Relaxed surfaces of ScCd2 (P6222)

Miller indices refer to the conventional cell with roughly a = 5.4 Å, c = 7.6 Å. A slab's termination, or an adsorbate's site, needn't be the most stable one. Unless it was free, the lattice is the bulk crystal's, which may come from another functional.

A (0001) slab (12 Cd and 6 Sc atoms), relaxed in r2SCAN with the first 6 atoms held:
18
Lattice="5.2089 0 0 -2.6044 4.511 0 0 0 28.9471" pbc="T T F"
Cd 3.893 0.76 13.069
Sc 1.302 2.256 13.069
Cd -1.289 3.751 13.069
Cd 1.316 0.76 15.878
Sc -1.302 2.256 15.878
Cd 1.289 3.751 15.878
Cd 1.282 0.766 7.38
Cd 1.322 3.745 7.38
Sc -1.302 2.256 7.6
Sc 2.604 0 10.258
Cd 0.01 1.513 10.279
Cd 2.594 2.998 10.279
Sc 2.604 0 18.689
Cd -0.01 1.513 18.669
Cd 2.614 2.998 18.669
Sc 1.302 2.256 21.347
Cd 3.927 0.766 21.567
Cd -1.322 3.745 21.567
